Relaxed structures from a DFT study of Ru on Al's site at the 1/2⟨110⟩ 60° dislocation in Al (Fm-3m)

They can include metastable forms and reference structures, such as a clean host or a free molecule. Learned potentials proposed many of the starting structures, and made any amorphous part.

The defect in the dipole's cell (Al629Ru), relaxed in PBEsol with the first 426 atoms held:
630
Lattice="43.3893 0 -0.7098 1.2841 27.7781 0.7352 0 0 8.5178" pbc="T T T"
Al 42.283 10.453 -0.291
Al 39.009 12.646 -0.262
Al 24.313 5.518 -0.17
Al 40.767 8.048 -0.192
Al 37.442 10.248 -0.186
Al 34.174 12.468 -0.155
Al 36.067 0.99 -0.058
Al 32.639 3.179 -0.118
Al 37.671 3.33 -0.068
Al 29.294 5.449 -0.14
Al 34.268 5.519 -0.109
Al 39.254 5.678 -0.104
Al 26.018 7.792 -0.125
Al 30.944 7.769 -0.119
Al 21.109 7.94 -0.125
Al 35.867 7.873 -0.133
Al 27.684 10.086 -0.096
Al 32.569 10.109 -0.125
Al 22.811 10.21 -0.08
Al 41.154 1.187 -0.003
Al 42.734 3.523 -0.03
Al 2.209 8.272 0.344
Al 3.698 10.674 0.251
Al 0.896 5.864 0.652
Al 2.873 1.386 0.794
Al 4.491 3.717 0.83
Al 39.265 24.295 0.781
Al 44.328 24.488 0.819
Al 40.845 26.63 0.753
Al 41.233 19.77 0.943
Al 42.745 22.14 0.854
Al 8.019 1.49 0.991
Al 42.991 15.171 1.014
Al 39.718 17.365 1.043
Al 13.153 1.408 1.09
Al 9.747 3.768 1.118
Al 6.125 5.994 1.135
Al 41.42 12.756 1.096
Al 38.171 14.949 1.142
Al 14.944 3.61 1.175
Al 21.814 5.596 1.242
Al 43.195 8.152 1.166
Al 39.868 10.345 1.187
Al 36.594 12.546 1.214
Al 35.153 3.246 1.332
Al 26.805 5.466 1.262
Al 31.78 5.468 1.298
Al 36.758 5.592 1.316
Al 16.768 5.804 1.251
Al 41.759 5.77 1.322
Al 11.492 6.012 1.274
Al 28.48 7.762 1.299
Al 33.406 7.808 1.298
Al 23.559 7.853 1.292
Al 18.676 8.045 1.302
Al 38.322 7.954 1.264
Al 13.914 8.303 1.338
Al 25.244 10.131 1.331
Al 30.127 10.079 1.312
Al 35.008 10.167 1.269
Al 38.609 1.086 1.392
Al 40.196 3.424 1.367
Al 9.278 8.399 1.398
Al 20.391 10.314 1.353
Al 15.6 10.571 1.396
Al 17.28 12.84 1.433
Al 10.841 10.766 1.463
Al 12.485 13.056 1.479
Al 14.131 15.335 1.505
Al 9.285 15.421 1.545
Al 15.8 17.611 1.541
Al 2.543 26.828 1.519
Al 4.59 8.361 1.597
Al 6.091 10.733 1.584
Al 7.673 13.087 1.55
Al 4.438 15.35 1.617
Al 1.169 17.57 1.647
Al 6.042 17.709 1.586
Al 10.927 17.733 1.557
Al 2.744 19.945 1.594
Al 12.593 20.028 1.586
Al 7.667 20.05 1.58
Al 4.342 22.299 1.57
Al 14.298 22.302 1.631
Al 9.317 22.37 1.6
Al 5.97 24.639 1.578
Al 7.621 26.969 1.622
Al 2.851 12.971 1.67
Al 10.992 24.67 1.651
Al 12.698 26.944 1.728
Al 1.298 10.569 1.763
Al 1.9 3.621 2.147
Al 38.295 26.529 2.14
Al 0.314 1.288 2.159
Al 3.465 5.945 2.217
Al 41.802 24.394 2.223
Al 43.389 26.731 2.198
Al 5.437 1.463 2.298
Al 43.678 19.864 2.326
Al 40.24 22.048 2.268
Al 7.12 3.751 2.441
Al 43.83 12.869 2.449
Al 42.132 17.473 2.403
Al 38.805 19.665 2.425
Al 15.714 1.298 2.523
Al 10.59 1.477 2.476
Al 42.283 10.453 2.548
Al 40.58 15.061 2.495
Al 37.313 17.248 2.538
Al 17.508 3.488 2.596
Al 12.357 3.721 2.583
Al 40.767 8.048 2.648
Al 39.009 12.646 2.577
Al 32.639 3.179 2.722
Al 29.294 5.449 2.7
Al 24.312 5.518 2.669
Al 34.268 5.519 2.73
Al 19.304 5.694 2.663
Al 39.254 5.678 2.736
Al 14.176 5.92 2.684
Al 8.78 6.023 2.666
Al 26.018 7.792 2.714
Al 30.943 7.769 2.72
Al 21.109 7.94 2.714
Al 35.867 7.873 2.706
Al 16.274 8.166 2.736
Al 27.684 10.086 2.743
Al 32.569 10.109 2.714
Al 37.442 10.248 2.653
Al 34.174 12.468 2.684
Al 36.067 0.99 2.781
Al 41.154 1.187 2.837
Al 37.671 3.33 2.771
Al 42.734 3.523 2.809
Al 11.592 8.408 2.785
Al 22.811 10.21 2.76
Al 17.988 10.436 2.791
Al 13.221 10.698 2.846
Al 19.672 12.708 2.832
Al 6.946 8.365 2.88
Al 8.466 10.761 2.934
Al 14.886 12.964 2.875
Al 10.078 13.096 2.929
Al 16.541 15.235 2.907
Al 11.711 15.399 2.942
Al 5.264 13.044 3.023
Al 6.861 15.402 2.995
Al 3.602 17.651 3.031
Al 8.484 17.739 2.988
Al 13.367 17.689 2.969
Al 5.204 20.01 3.003
Al 15.051 19.967 3.008
Al 10.131 20.057 3.002
Al 1.852 22.226 2.984
Al 6.83 22.35 3.002
Al 11.806 22.353 3.037
Al 3.457 24.572 2.968
Al 8.481 24.676 3.034
Al 5.082 26.911 2.983
Al 3.698 10.674 3.091
Al 2.017 15.271 3.087
Al 13.506 24.626 3.097
Al 10.161 26.978 3.105
Al 2.209 8.272 3.184
Al 15.237 26.868 3.173
Al 0.896 5.864 3.491
Al 2.873 1.386 3.633
Al 39.265 24.295 3.62
Al 40.845 26.63 3.592
Al 4.491 3.717 3.669
Al 42.745 22.14 3.694
Al 44.328 24.488 3.658
Al 8.019 1.49 3.83
Al 41.233 19.77 3.782
Al 13.153 1.408 3.929
Al 41.42 12.756 3.935
Al 42.991 15.171 3.853
Al 39.718 17.365 3.882
Al 14.944 3.61 4.014
Al 9.747 3.768 3.958
Al 6.125 5.994 3.974
Al 43.195 8.152 4.005
Al 39.868 10.345 4.027
Al 38.171 14.949 3.981
Al 26.805 5.466 4.102
Al 31.78 5.468 4.137
Al 21.814 5.596 4.082
Al 16.768 5.804 4.09
Al 11.492 6.012 4.114
Al 28.48 7.762 4.138
Al 33.406 7.808 4.137
Al 23.559 7.853 4.131
Al 18.676 8.045 4.142
Al 38.322 7.954 4.104
Al 35.008 10.167 4.108
Al 36.594 12.546 4.053
Al 38.609 1.086 4.231
Al 35.153 3.246 4.171
Al 40.196 3.424 4.206
Al 36.758 5.592 4.155
Al 41.759 5.77 4.161
Al 13.914 8.303 4.177
Al 9.278 8.399 4.238
Al 25.244 10.131 4.17
Al 30.127 10.079 4.152
Al 20.391 10.314 4.192
Al 15.6 10.571 4.235
Al 10.841 10.766 4.302
Al 17.28 12.84 4.272
Al 12.485 13.056 4.318
Al 14.131 15.335 4.344
Al 4.59 8.361 4.436
Al 6.091 10.733 4.423
Al 7.673 13.087 4.389
Al 9.285 15.421 4.384
Al 15.8 17.611 4.38
Al 6.042 17.709 4.425
Al 10.927 17.733 4.397
Al 2.744 19.945 4.433
Al 12.593 20.028 4.425
Al 7.667 20.05 4.419
Al 4.342 22.299 4.409
Al 9.317 22.37 4.44
Al 5.97 24.639 4.417
Al 2.543 26.828 4.358
Al 2.851 12.971 4.509
Al 4.438 15.35 4.456
Al 1.169 17.57 4.487
Al 14.298 22.302 4.47
Al 10.992 24.67 4.49
Al 7.621 26.969 4.461
Al 1.298 10.569 4.602
Al 12.698 26.944 4.567
Al 0.314 1.288 4.998
Al 1.9 3.621 4.986
Al 38.295 26.529 4.98
Al 43.389 26.731 5.037
Al 5.437 1.463 5.137
Al 3.465 5.945 5.056
Al 40.24 22.048 5.107
Al 41.802 24.394 5.062
Al 42.132 17.473 5.243
Al 43.678 19.864 5.165
Al 10.59 1.477 5.316
Al 7.12 3.751 5.281
Al 43.83 12.869 5.289
Al 40.58 15.061 5.334
Al 38.805 19.665 5.265
Al 15.714 1.298 5.362
Al 17.508 3.488 5.436
Al 12.357 3.721 5.422
Al 42.283 10.453 5.387
Al 39.009 12.646 5.417
Al 37.313 17.248 5.377
Al 29.294 5.449 5.539
Al 24.312 5.518 5.508
Al 19.304 5.694 5.502
Al 14.176 5.92 5.523
Al 8.78 6.023 5.506
Al 35.867 7.873 5.545
Al 40.767 8.048 5.487
Al 37.442 10.248 5.493
Al 34.174 12.468 5.523
Al 36.067 0.99 5.62
Al 32.639 3.179 5.561
Al 37.671 3.33 5.61
Al 42.734 3.523 5.648
Al 34.268 5.519 5.57
Al 39.254 5.678 5.575
Al 26.018 7.792 5.553
Al 30.944 7.769 5.56
Al 21.109 7.94 5.553
Al 16.274 8.166 5.576
Al 11.592 8.408 5.624
Al 27.684 10.086 5.582
Al 32.569 10.109 5.554
Al 22.811 10.21 5.599
Al 17.988 10.436 5.63
Al 41.154 1.187 5.676
Al 6.946 8.365 5.72
Al 13.221 10.698 5.685
Al 19.672 12.708 5.671
Al 14.886 12.964 5.714
Al 16.541 15.235 5.746
Al 8.466 10.761 5.773
Al 10.078 13.096 5.768
Al 6.861 15.402 5.835
Al 11.711 15.399 5.781
Al 8.484 17.739 5.827
Al 13.367 17.689 5.809
Al 5.204 20.01 5.842
Al 15.051 19.967 5.847
Al 10.131 20.057 5.841
Al 1.852 22.226 5.823
Al 6.83 22.35 5.841
Al 3.457 24.572 5.807
Al 5.082 26.911 5.823
Al 3.698 10.674 5.93
Al 5.264 13.044 5.863
Al 2.017 15.271 5.926
Al 3.602 17.651 5.871
Al 11.806 22.353 5.877
Al 13.506 24.626 5.936
Al 8.481 24.676 5.873
Al 10.161 26.978 5.945
Al 2.209 8.272 6.023
Al 15.237 26.868 6.012
Al 0.896 5.864 6.33
Al 40.845 26.63 6.432
Al 2.873 1.386 6.472
Al 4.491 3.717 6.508
Al 42.745 22.14 6.533
Al 39.265 24.295 6.459
Al 44.328 24.488 6.497
Al 41.233 19.77 6.622
Al 8.019 1.49 6.669
Al 42.991 15.171 6.692
Al 39.718 17.365 6.722
Al 13.153 1.408 6.769
Al 9.747 3.768 6.797
Al 6.125 5.994 6.814
Al 43.195 8.152 6.845
Al 41.42 12.756 6.775
Al 38.171 14.949 6.82
Al 14.944 3.61 6.853
Al 26.805 5.466 6.941
Al 21.814 5.596 6.921
Al 16.768 5.804 6.929
Al 38.322 7.954 6.943
Al 35.008 10.167 6.948
Al 39.868 10.345 6.866
Al 36.594 12.546 6.893
Al 35.153 3.246 7.01
Al 40.196 3.424 7.046
Al 31.78 5.468 6.976
Al 36.758 5.592 6.995
Al 41.759 5.77 7
Al 11.493 6.012 6.953
Al 28.48 7.762 6.977
Al 33.406 7.808 6.976
Al 23.559 7.853 6.971
Al 18.676 8.045 6.981
Al 13.914 8.303 7.016
Al 25.244 10.131 7.01
Al 30.127 10.079 6.991
Al 20.391 10.314 7.032
Al 38.609 1.086 7.071
Al 9.278 8.399 7.077
Al 15.6 10.571 7.074
Al 10.841 10.766 7.142
Al 17.28 12.84 7.112
Al 7.673 13.087 7.228
Al 12.485 13.056 7.157
Al 14.131 15.335 7.183
Al 9.285 15.421 7.223
Al 15.8 17.611 7.219
Al 10.927 17.733 7.236
Al 4.342 22.299 7.248
Al 2.543 26.828 7.197
Al 4.59 8.361 7.275
Al 6.091 10.733 7.262
Al 2.851 12.971 7.348
Al 4.438 15.35 7.295
Al 1.169 17.57 7.326
Al 6.042 17.709 7.265
Al 2.744 19.945 7.273
Al 12.593 20.028 7.264
Al 7.667 20.05 7.258
Al 14.298 22.302 7.31
Al 9.317 22.37 7.279
Al 5.97 24.639 7.256
Al 10.992 24.67 7.33
Al 7.621 26.969 7.301
Al 1.298 10.569 7.442
Al 12.698 26.944 7.406
Al 0.314 1.288 7.838
Al 1.9 3.621 7.826
Al 38.295 26.529 7.819
Al 3.465 5.945 7.895
Al 40.24 22.048 7.947
Al 41.802 24.394 7.901
Al 43.389 26.731 7.876
Al 5.437 1.463 7.977
Al 43.678 19.864 8.005
Al 7.12 3.751 8.12
Al 43.83 12.869 8.128
Al 42.132 17.473 8.082
Al 38.805 19.665 8.104
Al 15.714 1.298 8.202
Al 10.59 1.477 8.155
Al 40.58 15.061 8.174
Al 37.313 17.248 8.217
Al 17.508 3.488 8.275
Al 12.357 3.721 8.262
Al 19.304 5.694 8.341
Al 8.78 6.023 8.345
Al 14.176 5.92 8.362
Al 16.274 8.166 8.415
Al 11.592 8.408 8.464
Al 17.988 10.436 8.47
Al 13.221 10.698 8.524
Al 19.672 12.708 8.511
Al 6.946 8.365 8.559
Al 8.466 10.761 8.613
Al 14.886 12.964 8.553
Al 10.078 13.096 8.607
Al 16.541 15.235 8.586
Al 11.711 15.399 8.621
Al 13.367 17.689 8.648
Al 3.457 24.572 8.647
Al 5.264 13.044 8.702
Al 6.861 15.402 8.674
Al 3.602 17.651 8.71
Al 8.484 17.739 8.667
Al 5.204 20.01 8.681
Al 15.051 19.967 8.687
Al 10.131 20.057 8.68
Al 1.852 22.226 8.663
Al 6.83 22.35 8.681
Al 11.806 22.353 8.716
Al 8.481 24.676 8.713
Al 5.082 26.911 8.662
Al 2.017 15.271 8.766
Al 13.506 24.626 8.776
Al 10.161 26.978 8.784
Al 15.237 26.868 8.852
Al 25.892 0.86 -0.293
Al 30.961 0.807 -0.181
Al 27.613 3.145 -0.202
Al 22.579 3.282 -0.241
Al 29.322 12.398 -0.081
Al 30.949 14.71 -0.082
Al 24.485 12.502 -0.043
Al 26.14 14.812 -0.014
Al 29.481 19.302 0.048
Al 24.807 19.623 0.139
Al 32.368 21.788 0.204
Ru 26.67 21.897 0.196
Al 28.587 23.942 0.268
Al 23.539 24.277 0.281
Al 25.391 26.426 0.345
Al 30.517 26.265 0.408
Al 34.058 24.058 0.628
Al 35.708 26.418 0.661
Al 37.707 21.958 0.8
Al 23.353 0.973 1.108
Al 18.262 1.185 1.106
Al 36.419 19.542 1.129
Al 28.424 0.824 1.159
Al 25.103 3.198 1.189
Al 20.046 3.38 1.175
Al 34.933 17.129 1.22
Al 33.5 0.885 1.308
Al 30.124 3.127 1.256
Al 31.751 12.407 1.308
Al 33.356 14.764 1.281
Al 26.896 12.429 1.359
Al 22.079 12.604 1.393
Al 28.534 14.735 1.374
Al 23.754 14.899 1.432
Al 30.191 17.006 1.38
Al 31.737 19.438 1.429
Al 18.953 15.12 1.47
Al 25.444 17.234 1.465
Al 20.646 17.404 1.517
Al 27.141 19.605 1.486
Al 29.371 21.691 1.53
Al 22.407 19.697 1.565
Al 17.508 19.873 1.585
Al 24.384 21.941 1.595
Al 19.287 22.121 1.635
Al 26.131 24.109 1.642
Al 31.277 23.941 1.725
Al 21.051 24.352 1.704
Al 16.019 24.547 1.694
Al 27.954 26.314 1.77
Al 22.841 26.557 1.774
Al 17.772 26.762 1.767
Al 33.103 26.288 1.975
Al 35.14 21.868 2.079
Al 36.692 24.198 2.149
Al 25.893 0.884 2.543
Al 20.809 1.074 2.527
Al 27.617 3.146 2.636
Al 22.579 3.28 2.598
Al 35.767 14.841 2.631
Al 30.972 0.82 2.658
Al 32.55 17.07 2.731
Al 34.059 19.445 2.721
Al 29.319 12.403 2.759
Al 24.482 12.501 2.798
Al 30.946 14.709 2.759
Al 26.139 14.797 2.821
Al 27.796 17.097 2.838
Al 21.351 15 2.87
Al 23.049 17.291 2.916
Al 29.417 19.356 2.898
Al 18.229 17.503 2.951
Al 24.765 19.558 2.985
Al 19.953 19.774 2.995
Al 32.421 21.805 3.044
Al 26.907 21.88 2.953
Al 21.793 22.034 3.05
Al 16.791 22.219 3.057
Al 28.767 24.051 3.127
Al 23.628 24.226 3.105
Al 18.538 24.445 3.123
Al 30.538 26.292 3.239
Al 25.404 26.443 3.189
Al 20.311 26.656 3.188
Al 34.081 24.068 3.464
Al 35.711 26.422 3.499
Al 37.708 21.96 3.643
Al 23.354 0.968 3.95
Al 18.262 1.184 3.945
Al 28.434 0.825 4.001
Al 25.103 3.195 4.03
Al 20.045 3.382 4.013
Al 36.42 19.547 3.969
Al 30.129 3.131 4.098
Al 31.75 12.407 4.147
Al 33.355 14.765 4.12
Al 34.93 17.133 4.057
Al 33.51 0.892 4.151
Al 26.898 12.435 4.2
Al 22.077 12.598 4.233
Al 28.536 14.741 4.215
Al 30.18 17.028 4.215
Al 23.749 14.896 4.27
Al 18.95 15.115 4.309
Al 25.438 17.181 4.313
Al 31.71 19.463 4.258
Al 20.65 17.4 4.357
Al 27.105 19.537 4.374
Al 22.374 19.682 4.411
Al 17.514 19.877 4.426
Al 29.59 21.754 4.419
Al 24.361 21.927 4.453
Al 19.291 22.123 4.477
Al 26.192 24.13 4.51
Al 21.07 24.349 4.538
Al 16.021 24.547 4.533
Al 31.378 23.996 4.577
Al 27.976 26.358 4.613
Al 22.862 26.54 4.608
Al 17.771 26.764 4.605
Al 33.118 26.304 4.814
Al 35.13 21.871 4.92
Al 36.688 24.198 4.991
Al 25.895 0.876 5.39
Al 20.81 1.076 5.359
Al 22.579 3.28 5.437
Al 30.973 0.819 5.501
Al 27.618 3.145 5.477
Al 35.765 14.842 5.471
Al 29.319 12.401 5.599
Al 24.482 12.499 5.637
Al 30.947 14.711 5.594
Al 32.545 17.076 5.567
Al 34.055 19.448 5.555
Al 26.14 14.791 5.668
Al 21.35 15 5.711
Al 27.801 17.09 5.689
Al 29.409 19.373 5.747
Al 23.049 17.289 5.763
Al 18.23 17.505 5.789
Al 24.765 19.562 5.806
Al 19.954 19.776 5.843
Al 32.399 21.801 5.899
Al 26.883 21.904 5.931
Al 21.792 22.033 5.891
Al 16.79 22.218 5.897
Al 28.774 24.054 5.93
Al 23.621 24.23 5.959
Al 18.54 24.445 5.957
Al 25.411 26.435 6.03
Al 20.309 26.658 6.026
Al 30.544 26.291 6.089
Al 34.055 24.067 6.308
Al 35.704 26.418 6.342
Al 37.704 21.96 6.481
Al 28.426 0.819 6.843
Al 23.357 0.967 6.787
Al 18.261 1.186 6.783
Al 36.415 19.547 6.808
Al 30.126 3.127 6.937
Al 25.104 3.195 6.872
Al 20.048 3.38 6.852
Al 34.932 17.132 6.897
Al 33.5 0.884 6.991
Al 26.896 12.428 7.04
Al 31.751 12.406 6.986
Al 33.355 14.766 6.959
Al 22.08 12.603 7.073
Al 28.536 14.732 7.059
Al 23.753 14.895 7.109
Al 30.187 17.015 7.052
Al 31.74 19.433 7.083
Al 18.953 15.12 7.151
Al 25.446 17.224 7.158
Al 20.647 17.404 7.195
Al 27.133 19.608 7.263
Al 22.408 19.698 7.256
Al 17.508 19.873 7.267
Al 29.329 21.714 7.308
Al 24.38 21.953 7.319
Al 19.285 22.121 7.319
Al 31.259 23.943 7.428
Al 26.142 24.115 7.393
Al 21.05 24.352 7.376
Al 16.019 24.548 7.372
Al 22.838 26.561 7.441
Al 17.772 26.762 7.444
Al 27.965 26.309 7.457
Al 33.101 26.287 7.657
Al 35.115 21.869 7.756
Al 36.683 24.195 7.828
Al 20.807 1.076 8.202
Al 35.766 14.84 8.311
Al 32.553 17.067 8.409
Al 34.06 19.441 8.398
Al 27.798 17.125 8.527
Al 21.354 15.006 8.551
Al 23.049 17.294 8.596
Al 18.229 17.508 8.628
Al 19.972 19.783 8.679
Al 21.833 22.042 8.729
Al 16.786 22.22 8.737
Al 18.539 24.446 8.8
Al 20.299 26.664 8.866
